Relaxed structures from a DFT study of Ti on Si's site at the Si core of the basal 90° Shockley partial in SiC (P63mc)

They can include metastable forms and reference structures, such as a clean host or a free molecule. Learned potentials proposed many of the starting structures, and made any amorphous part.

The defect in the dipole's cell (C448Si447Ti, charge +2), relaxed in r2SCAN:
896
Lattice="19.5304 -20.1947 -1.4829 17.7455 20.1947 1.5496 0 0 12.3107" pbc="T T T"
C 7.011 -2.978 -0.084
Si 5.334 -2.252 -0.103
C 19.099 -17.969 -0.029
Si 20.903 -17.344 -0.032
C 20.981 -15.45 -0.008
C 15.683 -15.423 -0.007
Si 17.464 -14.798 -0.004
Si 22.776 -14.826 -0.003
C 17.496 -12.907 0.016
C 22.813 -12.92 0.022
Si 15.735 -12.274 0.017
Si 21.041 -12.286 0.021
Si 26.388 -12.317 0.044
C 10.428 -10.416 0.026
C 15.734 -10.397 0.035
C 21.051 -10.39 0.039
C 26.398 -10.397 0.049
Si 13.962 -9.777 0.035
Si 19.271 -9.759 0.041
Si 24.618 -9.751 0.047
C 8.647 -7.951 0.006
Si 10.419 -7.354 0.038
C 31.817 -5.318 0.034
Si 6.935 -4.85 -0.032
Si 28.178 -4.603 0.027
C 33.736 -2.807 0.006
C 28.159 -2.62 -0.013
Si 31.969 -2.163 -0.005
C 13.939 -7.9 0.052
C 19.248 -7.863 0.059
C 24.614 -7.831 0.06
C 29.977 -7.833 0.051
Si 15.694 -7.257 0.061
Si 21.019 -7.232 0.063
Si 26.397 -7.189 0.061
C 10.411 -5.507 0.062
C 15.642 -5.375 0.084
C 20.965 -5.337 0.083
C 26.381 -5.262 0.073
Si 12.137 -4.817 0.084
Si 17.388 -4.727 0.088
Si 22.73 -4.693 0.089
C 12.082 -2.933 0.131
C 17.274 -2.834 0.111
C 22.601 -2.793 0.126
Si 15.476 -2.218 0.122
Si 20.776 -2.187 0.117
Si 26.208 -2.106 0.117
C 15.254 -0.333 0.149
C 20.572 -0.301 0.134
Si 18.759 0.326 0.126
Si 23.986 0.385 0.146
Si 10.319 -2.406 0.156
C 25.795 -0.234 0.225
Si 13.424 0.279 0.196
C 9.896 -0.573 0.452
C 8.309 -0.557 1.101
C 4.438 -2.874 1.448
Si 7.89 -2.39 1.442
C 2.93 -0.317 1.414
C 29.356 -0.194 1.375
Si 4.76 0.294 1.366
C 4.937 2.184 1.431
Si 6.778 2.768 1.438
Si 18.249 -17.329 1.513
C 23.655 -15.47 1.532
C 18.325 -15.44 1.531
Si 14.835 -14.772 1.537
Si 20.112 -14.81 1.534
Si 7.766 -7.347 1.538
C 7.779 -5.493 1.521
C 30.974 -2.742 1.536
Si 2.716 -2.213 1.452
Si 34.675 -2.188 1.533
Si 29.159 -2.103 1.518
C 34.871 -0.291 1.501
Si 36.686 0.335 1.507
Si 31.414 0.428 1.466
C 31.566 2.289 1.516
Si 33.366 2.893 1.523
Si 28.178 3.008 1.517
C 6.819 4.676 1.494
Si 29.946 5.451 1.543
C 12.208 9.775 1.55
Si 10.432 10.43 1.543
C 15.802 12.31 1.531
C 21.1 12.285 1.534
Si 17.587 12.932 1.528
Si 22.872 12.89 1.535
Si 12.246 12.967 1.53
C 17.646 14.826 1.508
C 22.909 14.765 1.512
Si 14.104 15.482 1.508
Si 19.438 15.453 1.502
C 19.555 17.351 1.472
Si 17.814 17.996 1.475
C 14.852 -12.895 1.554
C 20.149 -12.912 1.556
C 25.487 -12.945 1.576
Si 13.09 -12.268 1.555
Si 18.383 -12.28 1.558
Si 23.712 -12.296 1.567
C 13.086 -10.406 1.57
C 18.387 -10.393 1.576
C 23.724 -10.389 1.582
Si 11.312 -9.803 1.568
Si 16.612 -9.763 1.577
Si 21.941 -9.755 1.582
Si 27.291 -9.755 1.592
C 11.3 -7.945 1.578
C 16.586 -7.875 1.596
C 21.927 -7.849 1.599
C 27.296 -7.823 1.597
Si 13.052 -7.296 1.593
Si 18.349 -7.243 1.601
Si 23.705 -7.213 1.602
Si 29.082 -7.187 1.586
C 13.017 -5.424 1.619
C 18.292 -5.355 1.622
C 23.667 -5.306 1.62
C 29.092 -5.246 1.572
Si 9.541 -4.915 1.602
Si 14.749 -4.751 1.628
Si 20.048 -4.715 1.627
Si 25.447 -4.657 1.625
Si 30.921 -4.667 1.564
C 10.508 2.085 1.648
C 15.936 2.203 1.647
C 21.251 2.234 1.639
C 26.438 2.371 1.617
Si 12.301 2.769 1.646
Si 17.695 2.84 1.636
Si 22.977 2.895 1.63
C 12.236 4.672 1.603
C 17.613 4.728 1.608
C 22.92 4.767 1.606
C 28.176 4.847 1.55
Si 8.626 5.285 1.56
Si 14.018 5.331 1.601
Si 19.373 5.37 1.604
Si 24.659 5.44 1.595
C 8.635 7.218 1.554
C 13.992 7.239 1.577
C 19.338 7.26 1.581
C 24.643 7.302 1.579
C 29.95 7.314 1.564
Si 12.204 7.861 1.568
Si 17.556 7.881 1.577
Si 22.866 7.901 1.578
Si 28.179 7.926 1.566
C 17.551 9.772 1.556
C 22.857 9.768 1.562
Si 15.777 10.406 1.55
Si 21.088 10.4 1.555
Si 26.396 10.384 1.566
C 9.557 -3.086 1.666
C 14.648 -2.859 1.658
C 19.926 -2.82 1.652
C 25.365 -2.741 1.672
Si 12.864 -2.259 1.68
Si 18.116 -2.202 1.652
Si 23.485 -2.166 1.661
C 17.918 -0.315 1.666
C 23.238 -0.274 1.705
Si 16.1 0.31 1.68
Si 21.407 0.346 1.674
Si 26.406 0.57 1.72
C 12.575 -0.377 1.762
Si 10.702 0.186 1.891
Si 7.492 0.208 2.748
C 5.619 -0.359 2.877
C 19.101 -17.969 3.048
Si 20.904 -17.344 3.046
Si 6.935 -4.85 3.045
C 7.011 -2.978 2.994
Si 5.334 -2.252 2.975
C 32.213 -0.261 2.998
Si 2.075 0.322 2.962
Si 34.043 0.355 3.033
Si 29.05 0.581 2.978
C 7.684 2.106 2.968
C 2.239 2.214 2.985
Si 4.056 2.827 2.978
Si 5.93 5.332 3.034
C 14.979 14.842 3.048
C 20.291 14.809 3.045
Si 22.072 15.424 3.041
Si 16.783 15.465 3.043
C 16.896 17.365 3.02
C 20.982 -15.45 3.069
C 15.687 -15.423 3.071
Si 17.466 -14.797 3.074
Si 22.777 -14.826 3.075
C 17.497 -12.907 3.093
C 22.813 -12.92 3.1
Si 15.736 -12.272 3.096
Si 21.042 -12.285 3.099
Si 26.388 -12.318 3.122
C 10.427 -10.415 3.103
C 15.734 -10.396 3.112
C 21.051 -10.389 3.117
C 26.398 -10.398 3.127
Si 13.962 -9.776 3.113
Si 19.271 -9.759 3.119
Si 24.618 -9.752 3.125
C 8.647 -7.95 3.083
C 13.939 -7.9 3.13
C 19.249 -7.862 3.137
C 24.615 -7.831 3.138
C 29.975 -7.83 3.127
Si 10.419 -7.354 3.116
Si 15.694 -7.258 3.138
Si 21.02 -7.231 3.141
Si 26.399 -7.191 3.139
C 10.411 -5.507 3.14
C 31.814 -5.316 3.102
Si 28.188 -4.615 3.118
C 33.731 -2.808 3.074
C 28.187 -2.647 3.096
Si 31.964 -2.162 3.063
C 34.199 2.242 3.058
C 28.985 2.38 3.074
Si 9.543 2.692 3.139
Si 30.782 2.961 3.073
C 9.527 4.626 3.117
C 14.934 4.71 3.146
C 20.275 4.74 3.146
C 25.552 4.827 3.131
C 30.802 4.816 3.085
Si 11.319 5.295 3.132
Si 16.705 5.355 3.142
Si 22.024 5.39 3.142
Si 27.303 5.471 3.098
C 11.31 7.219 3.109
C 16.671 7.253 3.119
C 21.995 7.27 3.12
C 27.296 7.324 3.103
Si 9.53 7.861 3.094
Si 14.883 7.872 3.113
Si 20.216 7.888 3.117
Si 25.519 7.918 3.113
C 9.537 9.785 3.081
C 14.883 9.772 3.092
C 20.208 9.769 3.097
C 25.511 9.774 3.106
Si 13.106 10.412 3.086
Si 18.438 10.405 3.091
Si 23.737 10.39 3.098
C 13.129 12.326 3.07
C 18.459 12.3 3.07
C 23.739 12.26 3.079
Si 14.923 12.942 3.066
Si 20.236 12.92 3.068
C 15.642 -5.375 3.162
C 20.968 -5.337 3.16
C 26.387 -5.265 3.151
Si 12.137 -4.817 3.162
Si 17.387 -4.728 3.165
Si 22.735 -4.696 3.165
C 12.082 -2.933 3.209
C 17.271 -2.835 3.188
C 22.622 -2.797 3.192
Si 10.318 -2.406 3.234
Si 15.474 -2.218 3.2
Si 20.786 -2.19 3.188
Si 26.291 -2.12 3.192
C 15.252 -0.333 3.227
C 20.583 -0.303 3.206
Si 18.764 0.325 3.201
Si 24.044 0.415 3.236
C 13.243 2.171 3.197
C 18.606 2.217 3.178
C 23.877 2.277 3.177
Si 15.015 2.819 3.181
Si 20.351 2.858 3.173
Si 25.578 2.981 3.188
C 26.107 -0.213 3.321
Si 13.423 0.279 3.274
C 9.895 -0.573 3.53
C 8.308 -0.557 4.179
Si 4.76 0.294 4.444
C 4.438 -2.874 4.526
Si 7.889 -2.39 4.52
Si 2.716 -2.213 4.53
C 2.929 -0.317 4.492
C 29.659 -0.22 4.468
C 4.937 2.185 4.508
Si 6.778 2.768 4.516
C 19.557 17.35 4.548
C 18.004 19.893 4.526
Si 18.252 -17.329 4.592
C 23.655 -15.47 4.61
C 18.327 -15.44 4.609
Si 14.837 -14.77 4.615
Si 20.112 -14.81 4.612
C 14.856 -12.892 4.632
C 20.15 -12.912 4.634
Si 13.092 -12.266 4.635
Si 18.383 -12.28 4.636
Si 23.712 -12.296 4.644
C 13.086 -10.405 4.648
Si 11.312 -9.803 4.646
Si 7.766 -7.347 4.616
C 7.779 -5.493 4.599
Si 30.935 -4.677 4.644
C 31.012 -2.77 4.617
Si 34.679 -2.189 4.606
Si 29.227 -2.098 4.601
C 34.875 -0.291 4.575
Si 36.688 0.335 4.583
Si 31.463 0.393 4.558
C 31.588 2.277 4.597
Si 33.372 2.89 4.604
Si 28.163 3.038 4.649
C 6.819 4.676 4.572
C 28.179 4.871 4.63
Si 8.626 5.285 4.638
Si 29.949 5.461 4.633
C 8.635 7.218 4.631
C 29.953 7.322 4.643
Si 12.203 7.86 4.646
Si 28.179 7.927 4.645
C 12.207 9.775 4.627
C 17.551 9.772 4.634
C 22.857 9.768 4.639
Si 10.431 10.43 4.619
Si 15.777 10.406 4.627
Si 21.088 10.4 4.633
Si 26.396 10.385 4.644
C 15.802 12.309 4.607
C 21.1 12.285 4.612
Si 17.587 12.931 4.605
Si 22.872 12.89 4.613
Si 12.245 12.967 4.604
C 17.647 14.825 4.584
C 22.909 14.765 4.589
Si 14.104 15.481 4.582
Si 19.439 15.453 4.579
Si 17.816 17.995 4.55
C 25.487 -12.945 4.654
C 18.387 -10.393 4.654
C 23.724 -10.389 4.66
Si 16.612 -9.763 4.655
Si 21.942 -9.755 4.66
Si 27.292 -9.755 4.67
C 11.3 -7.944 4.655
C 16.586 -7.875 4.674
C 21.928 -7.848 4.677
C 27.298 -7.823 4.675
Si 13.052 -7.296 4.671
Si 18.349 -7.243 4.679
Si 23.707 -7.212 4.681
Si 29.085 -7.188 4.667
C 13.017 -5.424 4.697
C 18.292 -5.355 4.699
C 23.669 -5.305 4.698
C 29.101 -5.251 4.657
Si 9.541 -4.915 4.68
Si 14.749 -4.751 4.705
Si 20.049 -4.715 4.703
Si 25.451 -4.652 4.696
C 9.556 -3.086 4.744
C 14.648 -2.859 4.736
C 19.927 -2.821 4.721
C 25.373 -2.737 4.712
Si 18.117 -2.202 4.726
Si 23.499 -2.167 4.726
C 17.919 -0.316 4.739
Si 21.426 0.346 4.736
C 10.508 2.085 4.725
C 15.937 2.202 4.724
C 21.255 2.232 4.713
C 26.436 2.393 4.725
Si 12.301 2.769 4.723
Si 17.695 2.84 4.712
Si 22.982 2.89 4.723
C 12.236 4.672 4.68
C 17.613 4.727 4.685
C 22.922 4.765 4.683
Si 14.018 5.331 4.679
Si 19.374 5.37 4.68
Si 24.661 5.437 4.674
C 13.991 7.239 4.655
C 19.339 7.26 4.658
C 24.644 7.301 4.654
Si 17.556 7.881 4.654
Si 22.867 7.9 4.655
Si 12.864 -2.259 4.758
C 12.575 -0.377 4.84
C 23.278 -0.278 4.761
Si 16.101 0.31 4.755
Si 10.702 0.186 4.969
Si 26.677 0.566 4.99
Si 7.492 0.208 5.826
C 5.618 -0.359 5.955
Si 2.075 0.322 6.04
Si 28.856 0.556 5.957
C 7.684 2.106 6.046
C 19.103 -17.969 6.128
Si 20.904 -17.343 6.124
C 15.689 -15.424 6.148
C 20.982 -15.45 6.147
Si 6.935 -4.85 6.123
C 7.011 -2.978 6.072
C 33.755 -2.816 6.149
Si 5.333 -2.252 6.053
Si 31.999 -2.165 6.139
C 32.257 -0.27 6.089
Si 34.055 0.351 6.119
C 2.239 2.214 6.062
C 34.208 2.24 6.138
C 29.021 2.399 6.145
Si 4.056 2.827 6.056
Si 30.778 2.955 6.148
Si 5.93 5.332 6.112
C 13.13 12.326 6.144
C 18.459 12.3 6.148
Si 14.924 12.941 6.142
Si 20.235 12.92 6.146
C 14.98 14.84 6.121
C 20.29 14.809 6.123
Si 22.072 15.424 6.119
Si 16.784 15.464 6.118
C 16.899 17.364 6.092
Si 17.466 -14.798 6.152
Si 22.777 -14.826 6.153
C 17.498 -12.907 6.171
C 22.813 -12.92 6.178
Si 15.737 -12.272 6.174
Si 21.042 -12.286 6.177
Si 26.388 -12.317 6.2
C 10.427 -10.414 6.181
C 15.734 -10.396 6.19
C 21.051 -10.39 6.194
C 26.399 -10.397 6.206
Si 13.962 -9.776 6.191
Si 19.271 -9.759 6.196
Si 24.619 -9.751 6.202
C 8.647 -7.95 6.161
C 13.939 -7.9 6.208
C 19.249 -7.862 6.214
C 24.616 -7.83 6.216
C 29.979 -7.836 6.204
Si 10.419 -7.354 6.194
Si 15.694 -7.257 6.216
Si 21.02 -7.231 6.219
Si 26.401 -7.187 6.216
C 10.411 -5.507 6.217
C 15.642 -5.375 6.239
C 20.967 -5.337 6.237
C 26.388 -5.259 6.226
C 31.824 -5.326 6.18
Si 12.137 -4.817 6.24
Si 17.388 -4.727 6.242
Si 22.733 -4.693 6.24
Si 28.189 -4.596 6.193
C 28.189 -2.609 6.167
Si 9.543 2.692 6.216
Si 20.35 2.857 6.249
C 9.527 4.626 6.195
C 14.934 4.71 6.223
C 20.274 4.74 6.222
C 25.544 4.834 6.214
C 30.814 4.82 6.161
Si 11.319 5.295 6.209
Si 16.706 5.355 6.219
Si 22.024 5.391 6.218
Si 27.297 5.475 6.18
C 11.31 7.218 6.187
C 16.671 7.252 6.196
C 21.995 7.272 6.196
C 27.294 7.329 6.182
Si 9.53 7.86 6.171
Si 14.883 7.871 6.19
Si 20.216 7.888 6.194
Si 25.518 7.919 6.191
C 9.537 9.785 6.159
C 14.883 9.772 6.17
C 20.207 9.77 6.175
C 25.51 9.775 6.183
Si 13.106 10.411 6.162
Si 18.438 10.405 6.169
Si 23.736 10.391 6.176
C 23.739 12.261 6.157
C 12.082 -2.933 6.287
C 17.274 -2.835 6.264
C 22.611 -2.792 6.254
Si 10.319 -2.406 6.312
Si 15.476 -2.218 6.276
Si 20.783 -2.188 6.257
Si 26.233 -2.083 6.264
C 15.253 -0.333 6.303
C 20.588 -0.302 6.27
Si 18.767 0.326 6.27
Si 24.052 0.377 6.338
C 13.244 2.171 6.275
C 18.604 2.217 6.252
C 23.866 2.264 6.261
Si 15.015 2.819 6.258
Si 25.562 2.981 6.259
C 25.845 -0.225 6.431
Si 13.424 0.279 6.351
C 9.895 -0.573 6.607
C 8.308 -0.557 7.256
C 29.639 -0.204 7.499
Si 4.759 0.294 7.522
C 4.436 -2.874 7.604
Si 7.889 -2.39 7.597
Si 2.714 -2.213 7.608
C 2.927 -0.317 7.571
Si 31.428 0.386 7.611
C 4.936 2.185 7.586
Si 6.777 2.768 7.594
C 6.818 4.676 7.649
C 19.556 17.35 7.626
Si 17.815 17.995 7.628
C 18.004 19.892 7.604
Si 18.249 -17.33 7.669
C 23.655 -15.47 7.688
C 18.327 -15.441 7.687
Si 14.834 -14.774 7.689
Si 20.112 -14.81 7.69
C 14.855 -12.894 7.709
C 20.15 -12.912 7.711
C 25.487 -12.945 7.732
Si 13.092 -12.267 7.71
Si 18.383 -12.281 7.713
Si 23.712 -12.296 7.722
C 13.086 -10.405 7.726
C 18.387 -10.393 7.731
C 23.725 -10.387 7.738
Si 11.312 -9.803 7.723
Si 16.612 -9.763 7.733
Si 21.941 -9.756 7.738
Si 27.292 -9.751 7.748
C 11.3 -7.944 7.733
Si 7.766 -7.347 7.694
Si 13.052 -7.296 7.749
Si 29.088 -7.187 7.739
C 7.779 -5.493 7.677
C 29.111 -5.255 7.722
Si 30.944 -4.673 7.715
C 25.288 -2.773 7.734
C 31.046 -2.77 7.675
Si 34.683 -2.189 7.687
Si 29.273 -2.08 7.66
C 34.884 -0.293 7.66
Si 36.69 0.335 7.665
C 31.592 2.273 7.67
Si 33.368 2.886 7.68
Si 28.165 3.026 7.699
C 28.177 4.868 7.705
Si 8.626 5.285 7.716
Si 24.655 5.442 7.749
Si 29.948 5.457 7.704
C 8.635 7.218 7.709
C 13.992 7.238 7.732
C 19.339 7.26 7.736
C 24.641 7.306 7.732
C 29.952 7.321 7.72
Si 12.204 7.86 7.724
Si 17.556 7.881 7.732
Si 22.865 7.902 7.733
Si 28.179 7.928 7.723
C 12.209 9.775 7.704
C 17.551 9.772 7.711
C 22.855 9.77 7.717
Si 10.432 10.428 7.697
Si 15.777 10.406 7.705
Si 21.087 10.401 7.711
Si 26.396 10.385 7.722
C 15.801 12.309 7.685
C 21.1 12.285 7.689
Si 17.586 12.931 7.683
Si 22.871 12.89 7.691
Si 12.248 12.963 7.682
C 17.646 14.825 7.661
C 22.908 14.765 7.667
Si 14.112 15.477 7.659
Si 19.438 15.453 7.657
C 16.586 -7.874 7.752
C 21.926 -7.851 7.755
C 27.299 -7.817 7.753
Si 18.349 -7.242 7.756
Si 23.703 -7.215 7.758
C 13.017 -5.424 7.775
C 18.292 -5.354 7.777
C 23.658 -5.314 7.775
Si 9.541 -4.916 7.758
Si 14.749 -4.751 7.783
Si 20.048 -4.714 7.779
Si 25.433 -4.659 7.764
C 9.556 -3.086 7.822
C 14.65 -2.859 7.814
C 19.93 -2.818 7.797
Si 12.865 -2.259 7.835
Si 18.119 -2.201 7.802
Si 23.46 -2.155 7.803
C 17.922 -0.315 7.813
C 23.205 -0.274 7.847
Si 16.102 0.31 7.831
Si 21.405 0.345 7.819
C 10.509 2.085 7.803
C 15.936 2.203 7.801
C 21.241 2.234 7.791
C 26.431 2.387 7.791
Si 12.302 2.769 7.801
Si 17.695 2.84 7.789
Si 22.97 2.891 7.79
C 12.236 4.672 7.758
C 17.613 4.727 7.762
C 22.916 4.769 7.759
Si 14.019 5.331 7.756
Si 19.374 5.369 7.757
C 12.576 -0.377 7.917
Si 10.703 0.186 8.047
Si 26.605 0.536 8.032
Si 7.492 0.208 8.903
C 5.618 -0.359 9.032
Si 28.83 0.534 8.988
C 7.011 -2.978 9.149
Si 5.333 -2.252 9.131
Si 2.073 0.322 9.12
C 7.684 2.106 9.123
C 2.238 2.214 9.142
Si 4.056 2.827 9.134
C 19.098 -17.969 9.207
Si 20.902 -17.344 9.203
C 20.981 -15.45 9.225
C 15.686 -15.425 9.225
Si 17.464 -14.799 9.228
Si 22.776 -14.827 9.23
C 17.497 -12.908 9.248
Si 15.736 -12.273 9.25
C 8.647 -7.95 9.239
Si 6.935 -4.85 9.201
C 33.749 -2.815 9.232
C 28.352 -2.666 9.217
Si 31.99 -2.162 9.218
C 32.241 -0.268 9.16
Si 34.041 0.35 9.193
C 34.206 2.239 9.215
C 29.006 2.384 9.211
Si 30.769 2.944 9.211
C 30.81 4.813 9.236
Si 5.93 5.332 9.19
Si 9.53 7.861 9.249
C 9.537 9.786 9.237
C 14.884 9.771 9.248
Si 13.107 10.411 9.241
Si 18.437 10.405 9.247
C 13.13 12.325 9.225
C 18.458 12.301 9.226
C 23.739 12.261 9.235
Si 14.924 12.94 9.221
Si 20.235 12.921 9.224
C 14.981 14.839 9.202
C 20.29 14.809 9.201
Si 22.071 15.424 9.197
Si 16.785 15.463 9.198
C 16.902 17.362 9.173
C 22.813 -12.921 9.255
Si 21.041 -12.286 9.254
Si 26.388 -12.317 9.277
C 10.427 -10.416 9.259
C 15.734 -10.396 9.268
C 21.05 -10.391 9.272
C 26.399 -10.396 9.283
Si 13.962 -9.777 9.269
Si 19.271 -9.76 9.274
Si 24.62 -9.749 9.28
C 13.939 -7.9 9.286
C 19.248 -7.863 9.292
C 24.618 -7.825 9.294
C 29.977 -7.832 9.282
Si 10.419 -7.354 9.271
Si 15.694 -7.257 9.294
Si 21.018 -7.232 9.296
Si 26.403 -7.176 9.295
C 10.411 -5.507 9.295
C 15.643 -5.374 9.317
C 20.963 -5.338 9.315
C 31.821 -5.322 9.262
C 26.394 -5.226 9.305
Si 12.137 -4.817 9.317
Si 17.389 -4.727 9.32
Si 22.728 -4.696 9.318
Si 28.23 -4.594 9.262
C 17.276 -2.833 9.342
C 22.607 -2.799 9.343
Si 20.778 -2.187 9.341
C 18.6 2.217 9.332
C 23.845 2.279 9.334
Si 9.543 2.692 9.294
Si 15.016 2.819 9.336
Si 20.344 2.858 9.326
Si 25.552 2.98 9.317
C 9.527 4.626 9.273
C 14.935 4.71 9.301
C 20.272 4.741 9.301
C 25.54 4.836 9.287
Si 11.319 5.295 9.287
Si 16.706 5.355 9.297
Si 22.022 5.391 9.295
Si 27.295 5.474 9.25
C 11.31 7.219 9.264
C 16.671 7.252 9.274
C 21.994 7.272 9.275
C 27.293 7.329 9.259
Si 14.884 7.871 9.268
Si 20.216 7.888 9.272
Si 25.517 7.92 9.268
C 20.207 9.77 9.253
C 25.51 9.776 9.262
Si 23.736 10.391 9.254
C 12.082 -2.933 9.364
Si 10.319 -2.406 9.389
Si 15.478 -2.218 9.354
Ti 26.295 -2.133 9.35
C 15.256 -0.333 9.381
C 20.566 -0.301 9.355
Si 13.425 0.279 9.429
Si 18.758 0.326 9.352
Si 23.995 0.395 9.403
C 13.244 2.171 9.352
C 25.76 -0.166 9.514
C 9.896 -0.573 9.685
C 8.309 -0.557 10.334
C 2.929 -0.317 10.649
C 29.624 -0.211 10.566
Si 4.76 0.294 10.6
Si 18.246 -17.33 10.747
C 4.437 -2.874 10.682
Si 7.89 -2.39 10.675
Si 2.715 -2.213 10.686
Si 29.26 -2.082 10.733
C 34.861 -0.291 10.745
Si 36.68 0.335 10.746
Si 31.406 0.386 10.673
C 4.937 2.184 10.664
C 31.585 2.271 10.744
Si 6.778 2.768 10.671
C 6.819 4.676 10.727
C 17.646 14.825 10.741
C 22.908 14.765 10.745
Si 14.109 15.479 10.738
Si 19.438 15.453 10.735
C 19.555 17.351 10.705
Si 17.814 17.995 10.708
C 18.001 19.893 10.688
C 23.655 -15.471 10.765
C 18.324 -15.441 10.765
Si 14.833 -14.773 10.765
Si 20.11 -14.811 10.768
C 14.854 -12.895 10.786
C 20.149 -12.913 10.789
C 25.487 -12.945 10.809
Si 13.09 -12.269 10.787
Si 18.382 -12.281 10.791
Si 23.712 -12.296 10.799
C 13.086 -10.407 10.804
C 18.386 -10.393 10.809
C 23.724 -10.388 10.814
Si 11.312 -9.803 10.8
Si 16.612 -9.763 10.811
Si 21.94 -9.756 10.815
Si 27.291 -9.752 10.824
C 11.301 -7.945 10.811
C 16.586 -7.875 10.83
C 21.925 -7.851 10.832
C 27.298 -7.817 10.83
Si 7.766 -7.347 10.771
Si 13.052 -7.296 10.826
Si 18.349 -7.242 10.834
Si 23.702 -7.215 10.835
Si 29.087 -7.186 10.822
C 7.779 -5.493 10.754
C 29.106 -5.254 10.812
Si 9.541 -4.916 10.835
Si 30.939 -4.673 10.8
C 31.035 -2.769 10.782
Si 34.673 -2.189 10.768
Si 33.363 2.885 10.752
Si 28.161 3.032 10.755
C 12.236 4.672 10.836
C 17.613 4.727 10.841
C 22.915 4.77 10.84
C 28.177 4.87 10.778
Si 8.626 5.285 10.793
Si 14.019 5.331 10.834
Si 19.373 5.37 10.836
Si 24.656 5.441 10.823
Si 29.948 5.457 10.775
C 8.635 7.218 10.787
C 13.992 7.239 10.81
C 19.339 7.26 10.814
C 24.642 7.304 10.811
C 29.952 7.32 10.796
Si 12.204 7.861 10.801
Si 17.556 7.881 10.81
Si 22.865 7.901 10.811
Si 28.179 7.926 10.799
C 12.208 9.776 10.783
C 17.551 9.772 10.789
C 22.856 9.769 10.795
Si 10.432 10.431 10.775
Si 15.777 10.406 10.784
Si 21.087 10.401 10.788
Si 26.396 10.384 10.799
C 15.801 12.31 10.764
C 21.1 12.285 10.767
Si 17.586 12.932 10.761
Si 22.871 12.89 10.768
Si 12.247 12.966 10.761
C 13.018 -5.424 10.852
C 18.292 -5.354 10.855
C 23.656 -5.314 10.852
Si 14.75 -4.751 10.86
Si 20.048 -4.714 10.859
Si 25.428 -4.657 10.863
C 9.557 -3.086 10.899
C 14.65 -2.859 10.891
C 19.929 -2.818 10.881
Si 12.865 -2.259 10.913
Si 18.118 -2.2 10.883
Si 23.448 -2.159 10.894
C 17.919 -0.314 10.897
C 23.182 -0.277 10.927
Si 16.101 0.31 10.912
Si 21.387 0.345 10.9
C 10.509 2.085 10.881
C 15.936 2.203 10.88
C 21.238 2.234 10.871
C 26.422 2.407 10.857
Si 12.302 2.769 10.879
Si 17.694 2.84 10.868
Si 22.965 2.895 10.863
C 25.269 -2.771 10.959
C 12.576 -0.377 10.995
Si 10.703 0.186 11.124
Si 26.584 0.562 11.051
Si 7.492 0.208 11.981
Si 28.78 0.554 12.007
C 5.619 -0.359 12.11
Si 2.074 0.322 12.196
C 7.684 2.106 12.201
C 2.238 2.214 12.218
Si 4.056 2.827 12.211
C 32.18 -0.263 12.254
Si 34.025 0.356 12.28
C 34.194 2.241 12.294
C 29.003 2.383 12.274
Si 30.764 2.95 12.275
C 30.807 4.814 12.311
Si 5.93 5.332 12.267
Si 27.3 5.469 12.327
C 11.31 7.219 12.342
C 27.295 7.323 12.339
Si 9.53 7.861 12.326
Si 14.883 7.872 12.346
Si 25.518 7.918 12.347
C 9.537 9.787 12.315
C 14.883 9.772 12.326
C 20.207 9.77 12.331
C 25.511 9.773 12.34
Si 13.106 10.412 12.32
Si 18.437 10.405 12.325
Si 23.737 10.39 12.331
C 13.129 12.327 12.304
C 18.458 12.301 12.304
C 23.739 12.26 12.312
Si 14.923 12.942 12.3
Si 20.235 12.92 12.302
C 14.978 14.842 12.283
C 20.29 14.809 12.279
Si 22.071 15.424 12.275
Si 16.783 15.465 12.277
C 16.895 17.365 12.254
C 13.244 2.171 12.431
C 18.601 2.217 12.413
C 23.86 2.27 12.408
Si 9.543 2.692 12.372
Si 15.015 2.819 12.414
Si 20.346 2.858 12.406
Si 25.555 2.991 12.374
C 9.527 4.626 12.35
C 14.934 4.71 12.379
C 20.273 4.741 12.381
C 25.543 4.836 12.369
Si 11.319 5.295 12.365
Si 16.706 5.355 12.375
Si 22.022 5.393 12.374
C 16.671 7.253 12.352
C 21.994 7.272 12.354
Si 20.216 7.889 12.35
C 18.003 19.892 13.762
